Relaxed structures: Im-3m Li(100) on Pm-3m YbHg(110)

3 cells of Li(100) on 2 of YbHg(110), with [001] along [001]; the film is strained by +4.7% and −1.3% in the plane and −2.8% along its normal. The learned potential PET-MAD placed the film on the substrate, for up to three pairs of terminations. DFT then relaxed up to 6 Å on each side of the interface, with the rest of the substrate held and the rest of the film rigid, and the same atoms of each slab alone.

The interface (Hg10Li21Yb10), relaxed in r2SCAN+rVV10:
41
Lattice="3.6372 0 0 0 10.2874 0 0 0 38.4" pbc="T T F"
Yb 0 0.004 7.623
Yb 0 5.147 7.623
Hg 1.815 2.576 7.824
Hg 1.815 7.72 7.824
Hg 1.821 0.004 10.299
Hg 1.821 5.148 10.299
Yb 3.636 2.573 10.439
Yb 3.636 7.716 10.439
Yb 0 0 13.083
Hg 1.819 2.572 13.083
Yb 0 5.144 13.083
Hg 1.819 7.716 13.083
Hg 1.815 0.001 15.628
Yb 3.632 2.589 15.737
Hg 1.814 5.147 15.715
Yb 3.632 7.702 15.743
Yb 3.632 0.004 18.159
Yb 3.63 5.147 18.331
Hg 1.81 2.545 18.444
Hg 1.81 7.752 18.463
Li 3.621 2.596 20.501
Li 3.621 7.654 20.521
Li 1.822 10.245 20.842
Li 1.799 5.117 21.655
Li 1.785 1.992 22.708
Li 1.782 8.241 22.74
Li 3.604 10.266 23.925
Li 3.604 3.632 24.074
Li 3.602 6.569 24.064
Li 1.784 1.679 25.793
Li 1.784 5.108 25.793
Li 1.784 8.537 25.793
Li 3.602 3.397 27.434
Li 3.602 6.826 27.434
Li 3.602 10.255 27.434
Li 1.785 1.689 29.047
Li 1.785 5.118 29.047
Li 1.785 8.547 29.047
Li 3.604 3.405 30.842
Li 3.604 6.834 30.842
Li 3.604 10.264 30.842

The strained slab of Im-3m Li(100) alone (Li21), relaxed in r2SCAN+rVV10:
21
Lattice="3.6372 0 0 0 10.2874 0 0 0 24" pbc="T T F"
Li 3.591 3.399 6.871
Li 3.591 6.828 6.871
Li 3.591 10.257 6.871
Li 1.772 1.682 8.689
Li 1.772 5.111 8.689
Li 1.772 8.54 8.689
Li 3.591 3.393 10.354
Li 3.591 6.822 10.354
Li 3.591 10.251 10.354
Li 1.772 1.675 12.002
Li 1.772 5.104 12.002
Li 1.772 8.533 12.002
Li 3.59 3.393 13.642
Li 3.59 6.822 13.642
Li 3.59 10.252 13.642
Li 1.774 1.686 15.255
Li 1.774 5.115 15.255
Li 1.774 8.544 15.255
Li 3.592 3.402 17.051
Li 3.592 6.831 17.051
Li 3.592 10.26 17.051
